Relaxed structures from a DFT study of the coincidence interface of Pnma NiSi(010) with Ta-terminated WC-type TaN(0001)

They can include metastable forms and reference structures, such as a clean host or a free molecule. Learned potentials proposed many of the starting structures, and made any amorphous part.

A slab (N57Ni50Si50Ta76), relaxed in r2SCAN with the first 38 atoms held:
233
Lattice="5.1101 5.5699 0 -15.3303 11.1397 0 0 0 30.4888" pbc="T T F"
N 0 0 23.046
N -1.883 2.345 23.046
N 1.076 2.638 23.046
N -3.765 4.69 23.046
N -0.807 4.984 23.046
N 2.152 5.277 23.046
N -8.607 6.742 23.046
N -5.648 7.036 23.046
N -2.69 7.329 23.046
N 0.269 7.622 23.046
N -10.489 9.088 23.046
N -7.531 9.381 23.046
N -4.572 9.674 23.046
N -1.614 9.967 23.046
N -12.372 11.433 23.046
N -9.413 11.726 23.046
N -6.455 12.019 23.046
N -11.296 14.071 23.046
N -8.338 14.364 23.046
Ta -0.269 1.661 24.489
Ta -5.11 3.713 24.489
Ta -2.152 4.006 24.489
Ta 0.807 4.3 24.489
Ta 3.765 4.593 24.489
Ta -6.993 6.058 24.489
Ta -4.034 6.352 24.489
Ta -1.076 6.645 24.489
Ta 1.883 6.938 24.489
Ta -8.875 8.404 24.489
Ta -5.917 8.697 24.489
Ta -2.958 8.99 24.489
Ta -13.717 10.456 24.489
Ta -10.758 10.749 24.489
Ta -7.8 11.042 24.489
Ta -4.841 11.335 24.489
Ta -12.641 13.094 24.489
Ta -9.682 13.387 24.489
Ta -6.724 13.68 24.489
Si -8.517 13.703 6.837
Si -8.349 7.96 6.874
Si -5.873 10.154 6.883
Si -11.153 10.325 6.891
Ni -7.601 11.615 6.901
Si 1.57 2.76 6.966
Si 4.095 4.713 6.952
Ni -12.909 11.75 6.996
Ni -5 12.208 6.987
Ni -10.272 12.362 6.958
Ni -0.146 1.269 7.059
Si -3.562 2.714 7.104
Si -5.704 4.32 7.06
Si -0.713 4.436 7.092
Ni -7.462 5.86 7.05
Ni -4.979 6.479 7.137
Si -3.239 7.889 7.061
Ni -2.503 5.788 7.237
Ni 2.392 6.126 7.198
Ni -0.076 6.648 7.23
Ni -10.053 8.857 8.297
Si -6.642 12.963 8.347
Ni -12.721 9.548 8.372
Ni -7.493 9.46 8.377
Si -9.178 11.01 8.362
Ni -10.156 14.467 8.421
Si -6.585 7.265 8.515
Ni -4.927 8.756 8.492
Si -4.012 10.883 8.456
Si -14.437 11.068 8.515
Si -11.838 12.97 8.472
Ni -2.385 9.321 8.59
Si -1.587 1.668 8.746
Ni 2.596 3.939 8.689
Ni 0.073 3.215 8.826
Ni -2.449 3.804 8.829
Si -4.111 5.304 8.805
Si 0.908 5.439 8.812
Si -1.563 7.116 8.859
Ni 0.083 8.69 8.937
Si -11.009 10.099 9.984
Ni -7.598 11.656 9.99
Ni -10.171 12.281 10.049
Ni -5.029 12.304 9.982
Si -8.504 13.812 10.029
Si -8.47 8.303 10.053
Si -5.924 10.098 10.11
Ni -12.717 11.566 10.087
Ni -7.665 6.052 10.166
Ni -5.16 6.677 10.344
Si -3.48 8.163 10.3
Si -11.006 15.536 10.289
Ni 0.036 1.035 10.382
Si 1.727 2.563 10.358
Si -6.095 4.478 10.395
Ni 2.591 5.897 10.394
Si -3.396 2.532 10.486
Si -0.854 4.474 10.485
Ni -2.597 5.946 10.54
Ni 0.019 6.618 10.615
Ni -10.029 8.879 11.602
Ni -12.527 9.43 11.643
Si -6.551 12.869 11.627
Ni -7.528 9.69 11.702
Si -6.844 7.48 11.786
Si -9.255 11.109 11.802
Si -4.148 11.182 11.783
Si -14.182 10.906 11.884
Si -11.727 12.636 11.892
Ni -9.95 14.213 11.891
Si -1.547 1.548 11.991
Ni 2.818 3.712 11.953
Ni -5.149 8.974 12.016
Ni -2.601 9.388 11.966
Ni 0.182 3.136 12.057
Ni -2.497 3.876 12.063
Si -4.363 5.427 12.109
Ni 0.009 8.834 12.074
Si 1.145 5.251 12.194
Si -1.642 7.283 12.173
Ni -7.77 12.13 13.399
Ni -5.19 12.604 13.503
Ni -2.735 5.936 13.589
Ni -5.611 6.738 13.641
Ni 0.21 6.756 13.638
Si -10.797 9.507 13.596
Si -6.274 10.413 13.645
Ni -12.637 11.201 13.579
Ni -10.263 12.076 13.599
Si 1.106 1.768 13.721
Si -0.868 4.719 13.677
Ni 2.821 5.647 13.704
Si -3.739 8.016 13.683
Si -8.331 14.451 13.681
Si -3.613 3.072 13.835
Si -8.038 7.042 13.756
Si -1.336 10.115 13.757
Si -11.109 14.666 13.775
Ni -1.318 2.499 13.945
Ni -3.865 10.337 13.871
Ta 0.823 4.304 15.778
Ta -1.104 6.582 15.841
Ta -8.93 8.41 15.808
Ta -5.895 8.722 15.752
Ta -13.795 10.481 15.845
Ta -10.823 10.776 15.848
Ta -7.846 11.037 15.791
Ta -12.631 13.069 15.805
Ta -9.69 13.411 15.803
Ta -6.752 13.683 15.774
Ta -2.218 4.051 15.881
Ta 3.73 4.623 15.937
Ta -6.982 6.062 15.884
Ta -4.039 6.371 15.856
Ta 1.898 6.918 15.857
Ta -2.91 9.021 15.93
Ta -0.015 9.235 15.875
Ta -4.847 11.392 15.88
Ta -0.272 1.642 15.951
N -1.889 2.341 17.331
N 1.087 2.637 17.314
N -3.782 4.689 17.331
N -0.797 4.977 17.303
N 2.128 5.281 17.315
N -8.603 6.761 17.311
N -5.635 7.05 17.293
N -2.699 7.325 17.322
N 0.266 7.595 17.311
N -10.512 9.093 17.273
N -7.519 9.377 17.254
N -4.569 9.679 17.291
N -12.396 11.432 17.295
N -9.418 11.729 17.271
N -6.475 12.012 17.272
N -11.288 14.062 17.305
N -8.341 14.374 17.283
N 5.11 5.568 17.376
N -1.588 9.973 17.35
Ta -2.162 4.004 18.744
Ta 0.798 4.296 18.725
Ta -6.999 6.071 18.743
Ta -4.044 6.354 18.741
Ta -1.085 6.64 18.736
Ta 1.868 6.936 18.743
Ta -8.884 8.412 18.71
Ta -5.926 8.707 18.705
Ta -0.009 9.281 18.746
Ta -13.724 10.452 18.735
Ta -10.768 10.749 18.717
Ta -7.809 11.043 18.703
Ta -4.852 11.342 18.731
Ta -12.647 13.092 18.726
Ta -9.687 13.383 18.715
Ta -6.735 13.68 18.704
Ta -0.278 1.662 18.765
Ta 3.756 4.585 18.76
Ta -2.967 8.993 18.753
N -1.891 2.345 20.187
N 1.076 2.641 20.183
N -3.772 4.692 20.184
N -0.809 4.982 20.178
N 2.143 5.272 20.182
N -8.612 6.752 20.17
N -5.653 7.046 20.173
N -2.695 7.33 20.184
N 0.262 7.62 20.183
N -10.496 9.088 20.159
N -7.537 9.386 20.158
N -4.583 9.679 20.17
N -1.616 9.974 20.185
N -12.374 11.431 20.172
N -9.416 11.725 20.161
N -6.463 12.022 20.159
N -11.298 14.064 20.179
N -8.338 14.36 20.166
N -10.22 16.706 20.192
Ta -0.278 1.661 21.632
Ta -2.163 4.008 21.628
Ta 0.796 4.299 21.626
Ta 3.756 4.591 21.631
Ta -7.004 6.064 21.626
Ta -4.046 6.355 21.627
Ta -1.087 6.645 21.627
Ta 1.871 6.938 21.628
Ta -8.886 8.408 21.616
Ta -5.929 8.701 21.618
Ta -2.971 8.993 21.628
Ta -0.012 9.285 21.629
Ta -13.724 10.454 21.624
Ta -10.767 10.748 21.616
Ta -7.81 11.044 21.613
Ta -4.853 11.339 21.62
Ta -12.649 13.092 21.623
Ta -9.69 13.385 21.618
Ta -6.733 13.681 21.614

A slab (N57Ni53Si53Ta76), relaxed in r2SCAN with the first 38 atoms held:
239
Lattice="5.1101 5.5699 0 -15.3303 11.1397 0 0 0 30.4888" pbc="T T F"
N 0 0 23.046
N -1.883 2.345 23.046
N 1.076 2.638 23.046
N -3.765 4.69 23.046
N -0.807 4.984 23.046
N 2.152 5.277 23.046
N -8.607 6.742 23.046
N -5.648 7.036 23.046
N -2.69 7.329 23.046
N 0.269 7.622 23.046
N -10.489 9.088 23.046
N -7.531 9.381 23.046
N -4.572 9.674 23.046
N -1.614 9.967 23.046
N -12.372 11.433 23.046
N -9.413 11.726 23.046
N -6.455 12.019 23.046
N -11.296 14.071 23.046
N -8.338 14.364 23.046
Ta -0.269 1.661 24.489
Ta -5.11 3.713 24.489
Ta -2.152 4.006 24.489
Ta 0.807 4.3 24.489
Ta 3.765 4.593 24.489
Ta -6.993 6.058 24.489
Ta -4.034 6.352 24.489
Ta -1.076 6.645 24.489
Ta 1.883 6.938 24.489
Ta -8.875 8.404 24.489
Ta -5.917 8.697 24.489
Ta -2.958 8.99 24.489
Ta -13.717 10.456 24.489
Ta -10.758 10.749 24.489
Ta -7.8 11.042 24.489
Ta -4.841 11.335 24.489
Ta -12.641 13.094 24.489
Ta -9.682 13.387 24.489
Ta -6.724 13.68 24.489
Si 3.655 4.394 6.635
Si 1.132 2.277 6.699
Si 1.097 7.98 6.725
Si -11.647 9.828 6.716
Si -9.019 13.296 6.669
Ni -0.606 0.905 6.792
Si -1.49 4.464 6.782
Ni 1.941 5.857 6.754
Ni -0.634 6.552 6.845
Si -9.063 7.73 6.801
Si -4.093 8.032 6.835
Si -6.427 9.698 6.816
Si -1.367 9.85 6.827
Ni -8.184 11.184 6.807
Ni -13.346 11.306 6.758
Ni -10.767 11.904 6.758
Ni -3.23 5.883 6.887
Ni -5.747 6.453 6.938
Ni -3.156 11.189 6.907
Ni -5.676 11.852 6.871
Ni 2.086 3.669 8.234
Si -12.341 12.611 8.221
Ni -10.685 14.114 8.181
Si -9.81 16.258 8.232
Ni -0.483 3.055 8.273
Si 0.432 5.229 8.303
Si 2.935 7.096 8.295
Ni -10.723 8.471 8.339
Si -9.8 10.641 8.302
Si -7.278 12.511 8.343
Ni -8.151 14.71 8.274
Ni -3.051 3.691 8.389
Si -2.161 7.078 8.421
Ni -8.163 9.094 8.386
Si -4.728 5.197 8.46
Si -7.321 6.913 8.5
Ni -0.468 8.588 8.486
Ni -3.039 9.189 8.529
Si -4.745 10.653 8.479
Ni -5.648 8.484 8.61
Ni -0.511 0.88 9.869
Si 1.204 2.41 9.919
Si 3.669 4.197 9.929
Ni -13.319 11.329 9.895
Ni -10.814 11.973 9.945
Si -9.167 13.519 9.933
Si -1.407 4.247 10.015
Ni 2.025 5.763 9.995
Ni -0.493 6.47 10.033
Si -11.648 9.764 9.983
Ni -8.321 11.289 10.032
Ni -3.069 5.758 10.111
Si -9.215 7.891 10.082
Si 1.176 8.016 10.148
Ni -5.785 11.964 10.102
Ni -5.698 6.421 10.167
Si -3.998 7.951 10.218
Si -6.688 9.759 10.187
Si -1.44 9.753 10.231
Ni -3.196 11.215 10.195
Si -1.994 1.478 11.5
Ni -0.307 2.952 11.497
Si -9.867 16.336 11.511
Si 0.389 5.107 11.631
Si -2.021 7.049 11.649
Si -12.371 12.567 11.596
Ni -8.163 14.834 11.56
Ni 2.149 3.66 11.73
Si -4.646 5.16 11.677
Si -7.368 6.987 11.713
Ni -8.302 9.119 11.735
Si -9.893 10.775 11.67
Si -7.495 12.63 11.669
Ni -10.675 14.118 11.656
Ni -10.858 8.522 11.812
Ni -5.651 8.505 11.811
Si -4.86 10.73 11.764
Ni -2.852 3.664 11.877
Ni -0.318 8.533 11.914
Ni -3.054 9.147 11.934
Ni -13.424 11.368 13.209
Ni -5.773 6.409 13.334
Ni -3.173 11.25 13.372
Ni -10.971 12.036 13.428
Si 2.097 5.376 13.537
Ni -0.024 6.239 13.512
Si -9.223 14.606 13.547
Si 1.086 2.392 13.568
Si -2.249 5.468 13.629
Si -11.888 9.782 13.579
Ni -6.408 11.978 13.589
Si -11.807 14.352 13.625
Ni -1.833 1.828 13.685
Ni -0.616 3.918 13.714
Si 4.816 5.736 13.737
Si -9.719 7.588 13.674
Si -4.249 7.914 13.672
Si 1.144 8.085 13.727
Si -7.243 9.931 13.689
Si -1.452 9.883 13.71
Si -8.709 12.124 13.739
Ni -4.27 4.635 13.792
Ni -2.031 7.705 13.807
Ni -7.541 7.844 13.796
Ni -9.598 9.885 13.777
Ni -5.02 9.926 13.815
Ta -2.268 3.905 15.79
Ta 0.781 4.253 15.832
Ta -6.994 6.08 15.811
Ta -4.046 6.322 15.802
Ta -3.011 9.066 15.821
Ta -13.753 10.454 15.794
Ta -4.845 11.418 15.846
Ta -12.661 13.089 15.753
Ta -9.701 13.418 15.817
Ta -6.662 13.741 15.769
Ta -0.313 1.672 15.862
Ta 3.726 4.598 15.85
Ta -1.102 6.587 15.899
Ta 1.801 6.85 15.887
Ta -8.796 8.505 15.938
Ta -5.924 8.707 15.86
Ta -0.1 9.217 15.918
Ta -10.753 10.833 15.867
Ta -7.792 11.13 15.925
N -1.913 2.309 17.297
N 1.061 2.63 17.3
N -3.801 4.664 17.288
N -0.839 4.928 17.279
N 2.143 5.236 17.325
N -8.584 6.776 17.312
N -5.634 7.031 17.292
N -2.71 7.321 17.281
N 0.243 7.575 17.345
N -10.473 9.126 17.299
N -4.581 9.706 17.298
N -1.64 9.972 17.31
N -12.375 11.431 17.278
N -9.399 11.755 17.329
N -6.412 12.059 17.322
N -11.316 14.075 17.277
N -8.319 14.386 17.268
N -10.226 16.699 17.303
N -7.485 9.416 17.358
Ta -0.283 1.646 18.733
Ta -2.176 3.983 18.717
Ta 0.785 4.279 18.729
Ta 3.754 4.582 18.734
Ta -6.996 6.065 18.727
Ta -4.047 6.342 18.717
Ta -1.103 6.62 18.744
Ta 1.862 6.915 18.746
Ta -5.911 8.708 18.738
Ta -2.972 8.989 18.725
Ta -0.023 9.267 18.747
Ta -13.723 10.461 18.715
Ta -10.763 10.768 18.734
Ta -4.832 11.356 18.736
Ta -12.652 13.09 18.712
Ta -9.685 13.403 18.724
Ta -6.718 13.705 18.717
Ta -8.869 8.426 18.757
Ta -7.791 11.07 18.757
N -1.895 2.335 20.174
N 1.068 2.63 20.171
N -3.776 4.683 20.171
N -0.823 4.967 20.171
N 2.142 5.263 20.178
N 5.105 5.565 20.173
N -8.601 6.751 20.182
N -5.649 7.037 20.172
N -2.703 7.323 20.17
N 0.256 7.61 20.183
N -10.492 9.102 20.176
N -7.522 9.396 20.189
N -4.569 9.682 20.176
N -1.622 9.968 20.174
N -12.377 11.439 20.167
N -9.413 11.741 20.178
N -6.447 12.039 20.181
N -11.302 14.068 20.167
N -8.338 14.374 20.166
Ta -0.281 1.658 21.622
Ta -2.166 4.001 21.621
Ta 0.793 4.294 21.623
Ta 3.754 4.591 21.622
Ta -7.001 6.061 21.623
Ta -4.046 6.35 21.62
Ta -1.091 6.64 21.626
Ta 1.869 6.933 21.627
Ta -8.882 8.411 21.629
Ta -5.924 8.7 21.625
Ta -2.969 8.99 21.622
Ta -0.013 9.28 21.626
Ta -13.726 10.459 21.618
Ta -10.768 10.756 21.623
Ta -7.806 11.051 21.63
Ta -4.848 11.341 21.626
Ta -12.651 13.094 21.618
Ta -9.692 13.393 21.62
Ta -6.732 13.689 21.622

A slab (N57Ni51Si51Ta76), relaxed in r2SCAN with the first 38 atoms held:
235
Lattice="5.1101 5.5699 0 -15.3303 11.1397 0 0 0 30.4888" pbc="T T F"
N 0 0 23.046
N -1.883 2.345 23.046
N 1.076 2.638 23.046
N -3.765 4.69 23.046
N -0.807 4.984 23.046
N 2.152 5.277 23.046
N -8.607 6.742 23.046
N -5.648 7.036 23.046
N -2.69 7.329 23.046
N 0.269 7.622 23.046
N -10.489 9.088 23.046
N -7.531 9.381 23.046
N -4.572 9.674 23.046
N -1.614 9.967 23.046
N -12.372 11.433 23.046
N -9.413 11.726 23.046
N -6.455 12.019 23.046
N -11.296 14.071 23.046
N -8.338 14.364 23.046
Ta -0.269 1.661 24.489
Ta -5.11 3.713 24.489
Ta -2.152 4.006 24.489
Ta 0.807 4.3 24.489
Ta 3.765 4.593 24.489
Ta -6.993 6.058 24.489
Ta -4.034 6.352 24.489
Ta -1.076 6.645 24.489
Ta 1.883 6.938 24.489
Ta -8.875 8.404 24.489
Ta -5.917 8.697 24.489
Ta -2.958 8.99 24.489
Ta -13.717 10.456 24.489
Ta -10.758 10.749 24.489
Ta -7.8 11.042 24.489
Ta -4.841 11.335 24.489
Ta -12.641 13.094 24.489
Ta -9.682 13.387 24.489
Ta -6.724 13.68 24.489
Si 1.289 2.404 6.844
Si -11.493 9.961 6.833
Si -8.853 13.326 6.803
Si 3.742 4.529 6.86
Si -8.78 7.662 6.932
Si -6.146 9.67 6.931
Ni -7.932 11.223 6.92
Ni -13.201 11.43 6.889
Ni -10.625 12.016 6.922
Ni -0.454 1.014 6.975
Si -1.32 4.581 6.964
Ni 2.046 6.011 7.017
Si -3.933 8.11 6.974
Si 1.198 8.164 6.974
Si -1.037 9.791 7.042
Ni -5.413 11.834 7.016
Ni -5.522 6.437 7.134
Ni -0.506 6.694 7.078
Ni -2.866 11.127 7.079
Ni -3.053 5.971 7.154
Ni -10.495 8.53 8.337
Ni -10.521 14.199 8.306
Ni -7.973 14.792 8.339
Ni -0.307 3.17 8.44
Ni 2.209 3.772 8.448
Ni -7.925 9.126 8.434
Si -9.585 10.68 8.356
Si -14.746 10.768 8.373
Si -7.055 12.601 8.388
Si -12.219 12.728 8.376
Si -1.978 1.653 8.497
Ni -2.86 3.802 8.638
Si 0.548 5.368 8.565
Si -4.49 10.624 8.606
Si -7.084 6.919 8.685
Ni -2.814 9.169 8.713
Si -4.55 5.278 8.763
Si -1.954 7.059 8.766
Ni -5.41 8.469 8.812
Ni -0.295 8.634 8.848
Si -11.487 9.844 10.008
Ni -13.151 11.381 10.033
Ni -10.62 12.043 9.966
Si -8.923 13.553 10.01
Ni -0.337 0.911 10.07
Si 1.293 2.462 10.122
Si 3.893 4.256 10.063
Ni 2.249 5.83 10.143
Si -8.979 7.95 10.106
Ni -8.104 11.362 10.063
Ni -5.531 12.023 10.099
Si -1.152 4.38 10.218
Si -6.469 9.846 10.232
Si 1.41 8.028 10.332
Ni -0.298 6.538 10.412
Si -3.791 7.956 10.431
Ni -3.03 11.312 10.383
Ni -2.879 5.815 10.455
Ni -5.545 6.46 10.463
Si -1.326 9.852 10.46
Ni -10.582 8.657 11.694
Ni -8.102 9.248 11.704
Si -14.709 10.717 11.682
Si -9.692 10.895 11.727
Si -12.134 12.558 11.724
Si -7.084 12.591 11.689
Ni -10.464 14.098 11.683
Ni -7.956 14.755 11.726
Si -1.785 1.423 11.79
Ni -0.165 3.153 11.834
Ni 2.378 3.616 11.772
Ni -2.683 3.71 11.94
Ni -5.53 8.586 11.889
Si -4.742 10.859 11.925
Si -4.54 5.182 12.038
Si 0.851 5.252 11.959
Si -7.274 7.132 12.007
Ni -0.209 8.597 12.025
Ni -2.941 9.227 12.127
Si -1.861 7.045 12.202
Ni -13.238 11.497 13.415
Ni -10.56 12.187 13.501
Si 1.178 2.529 13.631
Si -0.963 4.612 13.636
Ni -2.988 5.631 13.618
Ni 2.555 5.558 13.588
Ni -5.673 6.498 13.598
Ni 0.193 6.617 13.637
Si -9.815 7.524 13.639
Si -11.895 9.716 13.627
Ni -3.078 11.463 13.637
Si -3.845 7.807 13.714
Ni -9.581 9.775 13.742
Si -1.347 9.875 13.747
Ni -6.495 11.755 13.742
Si -8.381 13.15 13.661
Si -11.577 14.425 13.682
Si -0.242 0.226 13.774
Ni -1.468 2.342 13.817
Si -3.738 3.039 13.806
Si -7.188 9.548 13.757
Ni -4.878 9.819 13.878
Ta 0.8 4.332 15.774
Ta -1.155 6.581 15.815
Ta 1.874 6.904 15.832
Ta -2.986 9.05 15.847
Ta -13.758 10.469 15.8
Ta -10.792 10.785 15.84
Ta -7.856 11.069 15.838
Ta -12.667 13.101 15.79
Ta -9.757 13.406 15.843
Ta -6.734 13.682 15.782
Ta -0.262 1.692 15.936
Ta -2.227 4.013 15.864
Ta 3.76 4.629 15.886
Ta -6.952 6.037 15.872
Ta -4.045 6.347 15.902
Ta -8.769 8.402 15.853
Ta -5.896 8.657 15.877
Ta -0.032 9.233 15.885
Ta -4.854 11.37 15.859
N -1.878 2.333 17.311
N 1.082 2.656 17.312
N -3.782 4.677 17.342
N -0.822 4.985 17.283
N 2.142 5.283 17.299
N -8.59 6.745 17.323
N -5.632 7.025 17.348
N -2.71 7.337 17.313
N 0.256 7.589 17.296
N -10.473 9.095 17.263
N -7.501 9.398 17.311
N -4.579 9.688 17.312
N -1.611 9.97 17.331
N -15.321 11.142 17.328
N -12.395 11.427 17.276
N -9.431 11.742 17.298
N -6.454 12.021 17.282
N -11.322 14.076 17.298
N -8.332 14.356 17.267
Ta -2.162 3.999 18.737
Ta 0.798 4.302 18.716
Ta 3.756 4.592 18.742
Ta -1.089 6.64 18.724
Ta 1.871 6.933 18.729
Ta -8.879 8.411 18.728
Ta -5.923 8.705 18.746
Ta -2.967 8.991 18.739
Ta -0.011 9.272 18.745
Ta -13.721 10.452 18.717
Ta -10.767 10.751 18.717
Ta -7.805 11.052 18.722
Ta -4.845 11.343 18.733
Ta -12.652 13.096 18.721
Ta -9.69 13.39 18.722
Ta -6.725 13.685 18.705
Ta -0.274 1.662 18.753
Ta -7 6.062 18.75
Ta -4.043 6.348 18.754
N -1.889 2.343 20.18
N 1.075 2.643 20.176
N -3.77 4.684 20.185
N -0.81 4.981 20.172
N 2.144 5.273 20.173
N -8.611 6.749 20.179
N -5.651 7.038 20.189
N -2.693 7.329 20.183
N 0.262 7.616 20.177
N -10.496 9.092 20.163
N -7.535 9.39 20.176
N -4.575 9.68 20.181
N -1.619 9.966 20.185
N -12.377 11.433 20.164
N -9.418 11.73 20.166
N -6.46 12.027 20.167
N -11.302 14.069 20.172
N -8.339 14.366 20.163
N -10.22 16.706 20.18
Ta -0.278 1.661 21.627
Ta -2.162 4.005 21.625
Ta 0.796 4.3 21.621
Ta 3.755 4.592 21.625
Ta -7.004 6.061 21.629
Ta -4.045 6.352 21.63
Ta -1.086 6.644 21.623
Ta 1.872 6.937 21.624
Ta -8.887 8.408 21.622
Ta -5.928 8.701 21.628
Ta -2.969 8.991 21.627
Ta -0.011 9.282 21.628
Ta -13.725 10.456 21.619
Ta -10.768 10.751 21.617
Ta -7.81 11.047 21.62
Ta -4.852 11.34 21.624
Ta -12.65 13.094 21.62
Ta -9.692 13.388 21.618
Ta -6.734 13.683 21.615

A slab (N57Ni52Si52Ta76), relaxed in r2SCAN with the first 38 atoms held:
237
Lattice="5.1101 5.5699 0 -15.3303 11.1397 0 0 0 30.4888" pbc="T T F"
N 0 0 23.046
N -1.883 2.345 23.046
N 1.076 2.638 23.046
N -3.765 4.69 23.046
N -0.807 4.984 23.046
N 2.152 5.277 23.046
N -8.607 6.742 23.046
N -5.648 7.036 23.046
N -2.69 7.329 23.046
N 0.269 7.622 23.046
N -10.489 9.088 23.046
N -7.531 9.381 23.046
N -4.572 9.674 23.046
N -1.614 9.967 23.046
N -12.372 11.433 23.046
N -9.413 11.726 23.046
N -6.455 12.019 23.046
N -11.296 14.071 23.046
N -8.338 14.364 23.046
Ta -0.269 1.661 24.489
Ta -5.11 3.713 24.489
Ta -2.152 4.006 24.489
Ta 0.807 4.3 24.489
Ta 3.765 4.593 24.489
Ta -6.993 6.058 24.489
Ta -4.034 6.352 24.489
Ta -1.076 6.645 24.489
Ta 1.883 6.938 24.489
Ta -8.875 8.404 24.489
Ta -5.917 8.697 24.489
Ta -2.958 8.99 24.489
Ta -13.717 10.456 24.489
Ta -10.758 10.749 24.489
Ta -7.8 11.042 24.489
Ta -4.841 11.335 24.489
Ta -12.641 13.094 24.489
Ta -9.682 13.387 24.489
Ta -6.724 13.68 24.489
Si 3.482 4.475 6.748
Si 1.037 2.319 6.757
Si -1.639 4.577 6.839
Si 0.932 8.116 6.814
Si -11.76 9.859 6.791
Ni -13.446 11.351 6.829
Si -9.116 13.274 6.772
Ni -0.719 0.956 6.882
Ni 1.788 5.961 6.861
Ni -0.783 6.67 6.933
Si -9.119 7.669 6.917
Si -4.243 8.122 6.934
Si -6.471 9.65 6.922
Si -1.404 9.833 6.93
Ni -8.242 11.17 6.918
Ni -10.88 11.928 6.873
Ni -3.379 5.965 7.02
Ni -5.864 6.474 7.047
Ni -3.23 11.135 7.04
Ni -5.746 11.818 6.982
Ni -10.801 14.148 8.221
Ni -0.592 3.142 8.269
Ni 1.939 3.731 8.327
Si 2.823 7.213 8.342
Si -12.48 12.672 8.307
Ni -8.253 14.732 8.336
Si -9.907 16.283 8.28
Si 0.283 5.326 8.397
Ni -10.808 8.476 8.39
Si -9.894 10.626 8.359
Si -7.355 12.529 8.419
Ni -3.165 3.782 8.486
Ni -8.246 9.081 8.465
Si -4.869 5.262 8.622
Si -7.397 6.894 8.649
Si -2.263 7.086 8.581
Si -4.839 10.639 8.618
Ni -0.586 8.63 8.663
Ni -3.137 9.185 8.668
Ni -5.739 8.467 8.784
Ni -0.65 0.929 9.891
Si 0.979 2.468 10
Si 3.578 4.238 9.954
Ni 1.961 5.84 10.021
Si -11.762 9.781 10.031
Ni -13.436 11.359 9.961
Ni -10.924 11.99 9.973
Si -9.273 13.524 9.977
Si -1.428 4.336 10.06
Si -9.313 7.882 10.148
Ni -8.43 11.298 10.078
Ni -3.179 5.766 10.239
Ni -0.574 6.512 10.199
Si 1.117 8.031 10.203
Ni -5.896 11.974 10.212
Si -6.808 9.77 10.29
Ni -3.286 11.247 10.329
Ni -5.802 6.42 10.39
Si -4.087 7.946 10.37
Si -1.553 9.793 10.374
Si -9.977 16.372 11.517
Si -12.481 12.587 11.639
Ni -8.288 14.844 11.612
Ni -0.438 3.194 11.741
Ni 2.049 3.641 11.654
Si 3.067 7.008 11.691
Si -10.013 10.79 11.715
Si -7.61 12.641 11.735
Ni -10.792 14.151 11.681
Ni -2.93 3.684 11.813
Si 0.562 5.337 11.845
Ni -8.443 9.092 11.813
Si -4.741 5.127 11.949
Si -2.154 6.963 11.853
Ni -10.985 8.548 11.881
Ni -5.796 8.537 11.934
Ni -0.428 8.506 11.936
Si -4.94 10.774 11.88
Si -7.494 7.018 11.964
Ni -3.162 9.206 12.043
Ni -13.608 11.399 13.235
Ni -11.073 12.058 13.449
Ni 2.349 5.535 13.508
Ni -3.147 5.574 13.54
Ni -5.827 6.458 13.536
Si 0.904 2.501 13.561
Si -1.07 4.64 13.617
Si -9.715 7.579 13.604
Si -12.015 9.858 13.612
Ni -6.453 11.888 13.621
Si -12.026 14.493 13.597
Si -9.439 14.637 13.578
Ni -1.676 2.389 13.745
Si 4.563 5.923 13.699
Ni 0.181 6.61 13.699
Si -4.189 7.87 13.702
Si -7.285 9.622 13.725
Si -1.401 9.909 13.726
Ni -3.171 11.395 13.678
Si -3.882 3.12 13.774
Ni -9.689 9.853 13.816
Si -8.781 12.086 13.752
Ni -1.98 7.771 13.899
Ni -5.023 9.889 13.879
Ta -12.679 13.097 15.742
Ta 0.78 4.316 15.754
Ta 3.734 4.611 15.846
Ta 1.854 6.904 15.809
Ta -3.026 9.079 15.848
Ta -13.741 10.45 15.789
Ta -9.701 13.403 15.834
Ta -6.663 13.729 15.765
Ta -0.293 1.68 15.902
Ta -2.248 3.996 15.866
Ta -6.978 6.03 15.877
Ta -4.05 6.34 15.872
Ta -1.136 6.545 15.882
Ta -8.777 8.434 15.88
Ta -5.921 8.668 15.874
Ta -0.068 9.236 15.88
Ta -10.758 10.835 15.875
Ta -7.789 11.087 15.892
Ta -4.858 11.405 15.869
N -1.894 2.324 17.302
N 1.074 2.646 17.285
N -3.801 4.674 17.33
N -0.824 4.946 17.309
N 2.142 5.27 17.271
N 5.109 5.569 17.3
N -8.59 6.755 17.331
N -5.637 7.026 17.336
N -2.714 7.331 17.306
N 0.246 7.579 17.3
N -10.463 9.111 17.284
N -7.491 9.398 17.339
N -4.595 9.695 17.315
N -1.641 9.967 17.333
N -12.379 11.431 17.273
N -9.392 11.744 17.323
N -6.431 12.052 17.307
N -11.315 14.07 17.271
N -8.315 14.381 17.269
Ta -0.277 1.655 18.735
Ta -2.169 3.988 18.737
Ta 0.797 4.289 18.706
Ta 3.755 4.588 18.722
Ta -4.048 6.343 18.745
Ta -1.095 6.628 18.738
Ta 1.868 6.924 18.721
Ta -8.874 8.418 18.742
Ta -5.922 8.704 18.75
Ta -2.975 8.988 18.74
Ta -0.018 9.266 18.743
Ta -13.721 10.461 18.713
Ta -10.761 10.761 18.731
Ta -7.796 11.062 18.745
Ta -4.843 11.349 18.743
Ta -12.65 13.095 18.704
Ta -9.684 13.399 18.723
Ta -6.721 13.7 18.71
Ta -7.002 6.062 18.753
N -1.892 2.336 20.175
N 1.075 2.638 20.165
N -3.775 4.68 20.182
N -0.812 4.971 20.173
N 2.143 5.268 20.165
N 5.108 5.566 20.169
N -8.609 6.752 20.185
N -5.651 7.036 20.188
N -2.699 7.324 20.181
N 0.261 7.612 20.178
N -10.493 9.098 20.171
N -7.531 9.393 20.185
N -4.575 9.68 20.183
N -1.62 9.963 20.184
N -12.377 11.439 20.162
N -9.414 11.738 20.175
N -6.455 12.035 20.177
N -11.301 14.071 20.162
N -8.338 14.373 20.163
Ta -0.279 1.66 21.621
Ta -2.163 4.002 21.624
Ta 0.797 4.297 21.617
Ta 3.755 4.592 21.618
Ta -7.003 6.06 21.63
Ta -4.046 6.349 21.629
Ta -1.087 6.64 21.625
Ta 1.872 6.933 21.62
Ta -8.886 8.41 21.627
Ta -5.927 8.7 21.63
Ta -2.97 8.989 21.628
Ta -0.012 9.279 21.627
Ta -13.726 10.459 21.616
Ta -10.768 10.755 21.621
Ta -7.809 11.05 21.627
Ta -4.851 11.341 21.628
Ta -12.65 13.096 21.614
Ta -9.692 13.392 21.618
Ta -6.734 13.688 21.619
